Relaxed structures: CaMg5As4

Biaxial strain was applied to CaMg5As4 in the (10-10) plane. Positive strain is tensile. The atoms and the rest of the lattice relaxed, so that the only stress is the imposed one.

CaMg5As4 (P-3m1), relaxed in r2SCAN+rVV10 (VASP):
{"group": "P-3m1", "cell": {"a": 4.292, "c": 13.8}, "sites": [["As", "2d", "1/3", "2/3", 0.3878], ["As", "2d", "1/3", "2/3", 0.8703], ["Ca", "1a", 0, 0, 0], ["Mg", "1b", 0, 0, 0.5], ["Mg", "2d", "1/3", "2/3", 0.1898], ["Mg", "2d", "1/3", "2/3", 0.6724]]}

CaMg5As4 (P-3m1), relaxed in r2SCAN-L (VASP):
{"group": "P-3m1", "cell": {"a": 4.285, "c": 13.789}, "sites": [["As", "2d", "1/3", "2/3", 0.3875], ["As", "2d", "1/3", "2/3", 0.8707], ["Ca", "1a", 0, 0, 0], ["Mg", "1b", 0, 0, 0.5], ["Mg", "2d", "1/3", "2/3", 0.1896], ["Mg", "2d", "1/3", "2/3", 0.6733]]}

CaMg5As4 (P-3m1), relaxed in HSE12 (our DFT code):
{"group": "P-3m1", "cell": {"a": 4.306, "c": 13.837}, "sites": [["As", "2d", "1/3", "2/3", 0.3879], ["As", "2d", "1/3", "2/3", 0.87], ["Ca", "1a", 0, 0, 0], ["Mg", "1b", 0, 0, 0.5], ["Mg", "2d", "1/3", "2/3", 0.1899], ["Mg", "2d", "1/3", "2/3", 0.6722]]}

CaMg5As4 (P-3m1), relaxed in optB88-vdW (SIESTA):
{"group": "P-3m1", "cell": {"a": 4.334, "c": 13.901}, "sites": [["As", "2d", "1/3", "2/3", 0.3874], ["As", "2d", "1/3", "2/3", 0.8728], ["Ca", "1a", 0, 0, 0], ["Mg", "1b", 0, 0, 0.5], ["Mg", "2d", "1/3", "2/3", 0.1881], ["Mg", "2d", "1/3", "2/3", 0.6738]]}

CaMg5As4 (P-3m1), -1.5% biaxial strain in the (10-10) plane, relaxed in HSE06 (our DFT code):
{"group": "C2/m", "cell": {"a": 7.551, "b": 4.246, "c": 13.634, "beta": 90.43}, "sites": [["As", "4i", 0.1604, 0.5, 0.6114], ["As", "4i", 0.1679, 0.5, 0.1291], ["Ca", "2a", 0, 0, 0], ["Mg", "2c", 0, 0, 0.5], ["Mg", "4i", 0.162, 0.5, 0.8106], ["Mg", "4i", 0.1684, 0.5, 0.3283]]}

CaMg5As4 (P-3m1), -1.5% biaxial strain in the (10-10) plane, relaxed in PBEsol (our DFT code):
{"group": "C2/m", "cell": {"a": 7.529, "b": 4.233, "c": 13.51, "beta": 90.32}, "sites": [["As", "4i", 0.1616, 0.5, 0.6104], ["As", "4i", 0.1676, 0.5, 0.1266], ["Ca", "2a", 0, 0, 0], ["Mg", "2c", 0, 0, 0.5], ["Mg", "4i", 0.1623, 0.5, 0.8116], ["Mg", "4i", 0.1675, 0.5, 0.3275]]}

CaMg5As4 (P-3m1), -1.5% biaxial strain in the (10-10) plane, relaxed in r2SCAN (our DFT code):
{"group": "C2/m", "cell": {"a": 7.538, "b": 4.24, "c": 13.646, "beta": 90.42}, "sites": [["As", "4i", 0.1605, 0.5, 0.6122], ["As", "4i", 0.1678, 0.5, 0.1291], ["Ca", "2a", 0, 0, 0], ["Mg", "2c", 0, 0, 0.5], ["Mg", "4i", 0.1621, 0.5, 0.8109], ["Mg", "4i", 0.1685, 0.5, 0.3279]]}

CaMg5As4 (P-3m1), -1.5% biaxial strain in the (10-10) plane, relaxed in LDA (VASP):
{"group": "C2/m", "cell": {"a": 7.457, "b": 4.193, "c": 13.369, "beta": 90.3}, "sites": [["As", "4i", 0.1616, 0.5, 0.6106], ["As", "4i", 0.1677, 0.5, 0.1258], ["Ca", "2a", 0, 0, 0], ["Mg", "2c", 0, 0, 0.5], ["Mg", "4i", 0.1622, 0.5, 0.8122], ["Mg", "4i", 0.1676, 0.5, 0.3271]]}

CaMg5As4 (P-3m1), -1.5% biaxial strain in the (10-10) plane, relaxed in r2SCAN+rVV10 (VASP):
{"group": "C2/m", "cell": {"a": 7.517, "b": 4.228, "c": 13.592, "beta": 90.36}, "sites": [["As", "4i", 0.161, 0.5, 0.6116], ["As", "4i", 0.1677, 0.5, 0.129], ["Ca", "2a", 0, 0, 0], ["Mg", "2c", 0, 0, 0.5], ["Mg", "4i", 0.1622, 0.5, 0.8106], ["Mg", "4i", 0.1681, 0.5, 0.3281]]}

CaMg5As4 (P-3m1), -1.5% biaxial strain in the (10-10) plane, relaxed in r2SCAN-L (VASP):
{"group": "C2/m", "cell": {"a": 7.507, "b": 4.221, "c": 13.582, "beta": 90.43}, "sites": [["As", "4i", 0.1595, 0.5, 0.6117], ["As", "4i", 0.169, 0.5, 0.1289], ["Ca", "2a", 0, 0, 0], ["Mg", "2c", 0, 0, 0.5], ["Mg", "4i", 0.1604, 0.5, 0.8105], ["Mg", "4i", 0.1694, 0.5, 0.3276]]}

CaMg5As4 (P-3m1), -1.5% biaxial strain in the (10-10) plane, relaxed in HSE12 (our DFT code):
{"group": "C2/m", "cell": {"a": 7.543, "b": 4.241, "c": 13.629, "beta": 90.45}, "sites": [["As", "4i", 0.1603, 0.5, 0.6116], ["As", "4i", 0.1679, 0.5, 0.1293], ["Ca", "2a", 0, 0, 0], ["Mg", "2c", 0, 0, 0.5], ["Mg", "4i", 0.1619, 0.5, 0.8106], ["Mg", "4i", 0.1685, 0.5, 0.3283]]}

CaMg5As4 (P-3m1), -1.5% biaxial strain in the (10-10) plane, relaxed in optB88-vdW (SIESTA):
{"group": "C2/m", "cell": {"a": 7.591, "b": 4.269, "c": 13.696, "beta": 90.4}, "sites": [["As", "4i", 0.1612, 0.5, 0.6118], ["As", "4i", 0.1675, 0.5, 0.1268], ["Ca", "2a", 0, 0, 0], ["Mg", "2c", 0, 0, 0.5], ["Mg", "4i", 0.1624, 0.5, 0.8119], ["Mg", "4i", 0.1676, 0.5, 0.3268]]}

CaMg5As4 (P-3m1), -3% biaxial strain in the (10-10) plane, relaxed in HSE06 (our DFT code):
{"group": "C2/m", "cell": {"a": 7.641, "b": 4.181, "c": 13.427, "beta": 90.73}, "sites": [["As", "4i", 0.1555, 0.5, 0.6109], ["As", "4i", 0.1687, 0.5, 0.1285], ["Ca", "2a", 0, 0, 0], ["Mg", "2c", 0, 0, 0.5], ["Mg", "4i", 0.158, 0.5, 0.8111], ["Mg", "4i", 0.1693, 0.5, 0.3288]]}

CaMg5As4 (P-3m1), -3% biaxial strain in the (10-10) plane, relaxed in PBEsol (our DFT code):
{"group": "C2/m", "cell": {"a": 7.619, "b": 4.169, "c": 13.305, "beta": 90.55}, "sites": [["As", "4i", 0.1574, 0.5, 0.6099], ["As", "4i", 0.1684, 0.5, 0.1259], ["Ca", "2a", 0, 0, 0], ["Mg", "2c", 0, 0, 0.5], ["Mg", "4i", 0.1585, 0.5, 0.8121], ["Mg", "4i", 0.1678, 0.5, 0.3282]]}

CaMg5As4 (P-3m1), -3% biaxial strain in the (10-10) plane, relaxed in r2SCAN (our DFT code):
{"group": "C2/m", "cell": {"a": 7.625, "b": 4.175, "c": 13.438, "beta": 90.72}, "sites": [["As", "4i", 0.1555, 0.5, 0.6118], ["As", "4i", 0.1686, 0.5, 0.1284], ["Ca", "2a", 0, 0, 0], ["Mg", "2c", 0, 0, 0.5], ["Mg", "4i", 0.1582, 0.5, 0.8114], ["Mg", "4i", 0.1695, 0.5, 0.3285]]}

CaMg5As4 (P-3m1), -3% biaxial strain in the (10-10) plane, relaxed in LDA (VASP):
{"group": "C2/m", "cell": {"a": 7.548, "b": 4.129, "c": 13.165, "beta": 90.52}, "sites": [["As", "4i", 0.1574, 0.5, 0.6101], ["As", "4i", 0.1686, 0.5, 0.1252], ["Ca", "2a", 0, 0, 0], ["Mg", "2c", 0, 0, 0.5], ["Mg", "4i", 0.1583, 0.5, 0.8127], ["Mg", "4i", 0.1679, 0.5, 0.3278]]}

CaMg5As4 (P-3m1), -3% biaxial strain in the (10-10) plane, relaxed in r2SCAN+rVV10 (VASP):
{"group": "C2/m", "cell": {"a": 7.605, "b": 4.164, "c": 13.385, "beta": 90.63}, "sites": [["As", "4i", 0.1561, 0.5, 0.6112], ["As", "4i", 0.1687, 0.5, 0.1285], ["Ca", "2a", 0, 0, 0], ["Mg", "2c", 0, 0, 0.5], ["Mg", "4i", 0.1581, 0.5, 0.8111], ["Mg", "4i", 0.1691, 0.5, 0.3288]]}

CaMg5As4 (P-3m1), -3% biaxial strain in the (10-10) plane, relaxed in r2SCAN-L (VASP):
{"group": "C2/m", "cell": {"a": 7.591, "b": 4.156, "c": 13.376, "beta": 90.64}, "sites": [["As", "4i", 0.1569, 0.5, 0.6113], ["As", "4i", 0.168, 0.5, 0.1282], ["Ca", "2a", 0, 0, 0], ["Mg", "2c", 0, 0, 0.5], ["Mg", "4i", 0.1592, 0.5, 0.811], ["Mg", "4i", 0.168, 0.5, 0.328]]}

CaMg5As4 (P-3m1), -3% biaxial strain in the (10-10) plane, relaxed in HSE12 (our DFT code):
{"group": "C2/m", "cell": {"a": 7.632, "b": 4.176, "c": 13.422, "beta": 90.75}, "sites": [["As", "4i", 0.1554, 0.5, 0.6111], ["As", "4i", 0.1687, 0.5, 0.1287], ["Ca", "2a", 0, 0, 0], ["Mg", "2c", 0, 0, 0.5], ["Mg", "4i", 0.158, 0.5, 0.8111], ["Mg", "4i", 0.1694, 0.5, 0.3288]]}

CaMg5As4 (P-3m1), -3% biaxial strain in the (10-10) plane, relaxed in optB88-vdW (SIESTA):
{"group": "C2/m", "cell": {"a": 7.679, "b": 4.204, "c": 13.488, "beta": 90.71}, "sites": [["As", "4i", 0.1562, 0.5, 0.6112], ["As", "4i", 0.169, 0.5, 0.1264], ["Ca", "2a", 0, 0, 0], ["Mg", "2c", 0, 0, 0.5], ["Mg", "4i", 0.1578, 0.5, 0.8121], ["Mg", "4i", 0.1686, 0.5, 0.3276]]}

CaMg5As4 (P-3m1), -4.5% biaxial strain in the (10-10) plane, relaxed in HSE06 (our DFT code):
{"group": "C2/m", "cell": {"a": 7.733, "b": 4.116, "c": 13.219, "beta": 90.92}, "sites": [["As", "4i", 0.1519, 0.5, 0.6105], ["As", "4i", 0.1691, 0.5, 0.1279], ["Ca", "2a", 0, 0, 0], ["Mg", "2c", 0, 0, 0.5], ["Mg", "4i", 0.1548, 0.5, 0.8116], ["Mg", "4i", 0.1693, 0.5, 0.3296]]}

CaMg5As4 (P-3m1), -4.5% biaxial strain in the (10-10) plane, relaxed in PBEsol (our DFT code):
{"group": "C2/m", "cell": {"a": 7.716, "b": 4.104, "c": 13.099, "beta": 90.74}, "sites": [["As", "4i", 0.1539, 0.5, 0.6093], ["As", "4i", 0.1689, 0.5, 0.1254], ["Ca", "2a", 0, 0, 0], ["Mg", "2c", 0, 0, 0.5], ["Mg", "4i", 0.1551, 0.5, 0.8126], ["Mg", "4i", 0.1677, 0.5, 0.329]]}

CaMg5As4 (P-3m1), -4.5% biaxial strain in the (10-10) plane, relaxed in r2SCAN (our DFT code):
{"group": "C2/m", "cell": {"a": 7.716, "b": 4.111, "c": 13.23, "beta": 90.91}, "sites": [["As", "4i", 0.1517, 0.5, 0.6113], ["As", "4i", 0.169, 0.5, 0.1279], ["Ca", "2a", 0, 0, 0], ["Mg", "2c", 0, 0, 0.5], ["Mg", "4i", 0.1549, 0.5, 0.812], ["Mg", "4i", 0.1698, 0.5, 0.3292]]}

CaMg5As4 (P-3m1), -4.5% biaxial strain in the (10-10) plane, relaxed in LDA (VASP):
{"group": "C2/m", "cell": {"a": 7.643, "b": 4.065, "c": 12.961, "beta": 90.67}, "sites": [["As", "4i", 0.1539, 0.5, 0.6095], ["As", "4i", 0.1692, 0.5, 0.1246], ["Ca", "2a", 0, 0, 0], ["Mg", "2c", 0, 0, 0.5], ["Mg", "4i", 0.1548, 0.5, 0.8132], ["Mg", "4i", 0.1677, 0.5, 0.3287]]}

CaMg5As4 (P-3m1), -4.5% biaxial strain in the (10-10) plane, relaxed in r2SCAN+rVV10 (VASP):
{"group": "C2/m", "cell": {"a": 7.696, "b": 4.099, "c": 13.178, "beta": 90.8}, "sites": [["As", "4i", 0.1524, 0.5, 0.6107], ["As", "4i", 0.1692, 0.5, 0.1279], ["Ca", "2a", 0, 0, 0], ["Mg", "2c", 0, 0, 0.5], ["Mg", "4i", 0.1547, 0.5, 0.8116], ["Mg", "4i", 0.1693, 0.5, 0.3295]]}

CaMg5As4 (P-3m1), -4.5% biaxial strain in the (10-10) plane, relaxed in r2SCAN-L (VASP):
{"group": "C2/m", "cell": {"a": 7.686, "b": 4.092, "c": 13.169, "beta": 90.85}, "sites": [["As", "4i", 0.1529, 0.5, 0.6111], ["As", "4i", 0.1688, 0.5, 0.1273], ["Ca", "2a", 0, 0, 0], ["Mg", "2c", 0, 0, 0.5], ["Mg", "4i", 0.1553, 0.5, 0.8121], ["Mg", "4i", 0.168, 0.5, 0.3282]]}

CaMg5As4 (P-3m1), -4.5% biaxial strain in the (10-10) plane, relaxed in HSE12 (our DFT code):
{"group": "C2/m", "cell": {"a": 7.724, "b": 4.112, "c": 13.214, "beta": 90.94}, "sites": [["As", "4i", 0.1517, 0.5, 0.6107], ["As", "4i", 0.1691, 0.5, 0.1281], ["Ca", "2a", 0, 0, 0], ["Mg", "2c", 0, 0, 0.5], ["Mg", "4i", 0.1548, 0.5, 0.8116], ["Mg", "4i", 0.1695, 0.5, 0.3296]]}

CaMg5As4 (P-3m1), -4.5% biaxial strain in the (10-10) plane, relaxed in optB88-vdW (SIESTA):
{"group": "C2/m", "cell": {"a": 7.774, "b": 4.139, "c": 13.279, "beta": 90.95}, "sites": [["As", "4i", 0.1518, 0.5, 0.6107], ["As", "4i", 0.1696, 0.5, 0.1259], ["Ca", "2a", 0, 0, 0], ["Mg", "2c", 0, 0, 0.5], ["Mg", "4i", 0.1544, 0.5, 0.8126], ["Mg", "4i", 0.1692, 0.5, 0.3284]]}

CaMg5As4 (P-3m1), -4.5% biaxial strain in the (10-10) plane, other dimensions held, relaxed in HSE06 (our DFT code):
{"group": "C2/m", "cell": {"a": 7.466, "b": 4.116, "c": 13.219, "beta": 90.0}, "sites": [["As", "4i", 0.1605, 0.5, 0.3904], ["As", "4i", 0.1683, 0.5, 0.8727], ["Ca", "2a", 0, 0, 0], ["Mg", "2c", 0, 0, 0.5], ["Mg", "4i", 0.1597, 0.5, 0.1892], ["Mg", "4i", 0.1666, 0.5, 0.6715]]}

CaMg5As4 (P-3m1), -4.5% biaxial strain in the (10-10) plane, other dimensions held, relaxed in PBEsol (our DFT code):
{"group": "C2/m", "cell": {"a": 7.444, "b": 4.104, "c": 13.099, "beta": 90.0}, "sites": [["As", "4i", 0.1613, 0.5, 0.3914], ["As", "4i", 0.1682, 0.5, 0.8752], ["Ca", "2a", 0, 0, 0], ["Mg", "2c", 0, 0, 0.5], ["Mg", "4i", 0.1598, 0.5, 0.1882], ["Mg", "4i", 0.1658, 0.5, 0.6723]]}

CaMg5As4 (P-3m1), -4.5% biaxial strain in the (10-10) plane, other dimensions held, relaxed in r2SCAN (our DFT code):
{"group": "C2/m", "cell": {"a": 7.455, "b": 4.111, "c": 13.23, "beta": 90.0}, "sites": [["As", "4i", 0.1603, 0.5, 0.3896], ["As", "4i", 0.1682, 0.5, 0.8726], ["Ca", "2a", 0, 0, 0], ["Mg", "2c", 0, 0, 0.5], ["Mg", "4i", 0.1597, 0.5, 0.1889], ["Mg", "4i", 0.1668, 0.5, 0.6718]]}

CaMg5As4 (P-3m1), -4.5% biaxial strain in the (10-10) plane, other dimensions held, relaxed in LDA (VASP):
{"group": "C2/m", "cell": {"a": 7.373, "b": 4.065, "c": 12.962, "beta": 90.0}, "sites": [["As", "4i", 0.1613, 0.5, 0.3912], ["As", "4i", 0.1683, 0.5, 0.876], ["Ca", "2a", 0, 0, 0], ["Mg", "2c", 0, 0, 0.5], ["Mg", "4i", 0.1597, 0.5, 0.1877], ["Mg", "4i", 0.1658, 0.5, 0.6727]]}

CaMg5As4 (P-3m1), -4.5% biaxial strain in the (10-10) plane, other dimensions held, relaxed in r2SCAN+rVV10 (VASP):
{"group": "C2/m", "cell": {"a": 7.435, "b": 4.099, "c": 13.178, "beta": 90.0}, "sites": [["As", "4i", 0.1605, 0.5, 0.3902], ["As", "4i", 0.1683, 0.5, 0.8726], ["Ca", "2a", 0, 0, 0], ["Mg", "2c", 0, 0, 0.5], ["Mg", "4i", 0.1596, 0.5, 0.1892], ["Mg", "4i", 0.1666, 0.5, 0.6715]]}

CaMg5As4 (P-3m1), -4.5% biaxial strain in the (10-10) plane, other dimensions held, relaxed in r2SCAN-L (VASP):
{"group": "C2/m", "cell": {"a": 7.421, "b": 4.092, "c": 13.168, "beta": 90.0}, "sites": [["As", "4i", 0.16, 0.5, 0.3898], ["As", "4i", 0.1682, 0.5, 0.873], ["Ca", "2a", 0, 0, 0], ["Mg", "2c", 0, 0, 0.5], ["Mg", "4i", 0.1598, 0.5, 0.1889], ["Mg", "4i", 0.1673, 0.5, 0.6723]]}

CaMg5As4 (P-3m1), -4.5% biaxial strain in the (10-10) plane, other dimensions held, relaxed in HSE12 (our DFT code):
{"group": "C2/m", "cell": {"a": 7.457, "b": 4.112, "c": 13.214, "beta": 90.0}, "sites": [["As", "4i", 0.1604, 0.5, 0.3902], ["As", "4i", 0.1683, 0.5, 0.8725], ["Ca", "2a", 0, 0, 0], ["Mg", "2c", 0, 0, 0.5], ["Mg", "4i", 0.1597, 0.5, 0.1892], ["Mg", "4i", 0.1667, 0.5, 0.6715]]}

CaMg5As4 (P-3m1), -4.5% biaxial strain in the (10-10) plane, other dimensions held, relaxed in optB88-vdW (SIESTA):
{"group": "C2/m", "cell": {"a": 7.507, "b": 4.139, "c": 13.279, "beta": 90.0}, "sites": [["As", "4i", 0.1607, 0.5, 0.3903], ["As", "4i", 0.1686, 0.5, 0.8745], ["Ca", "2a", 0, 0, 0], ["Mg", "2c", 0, 0, 0.5], ["Mg", "4i", 0.1593, 0.5, 0.1883], ["Mg", "4i", 0.1664, 0.5, 0.6724]]}
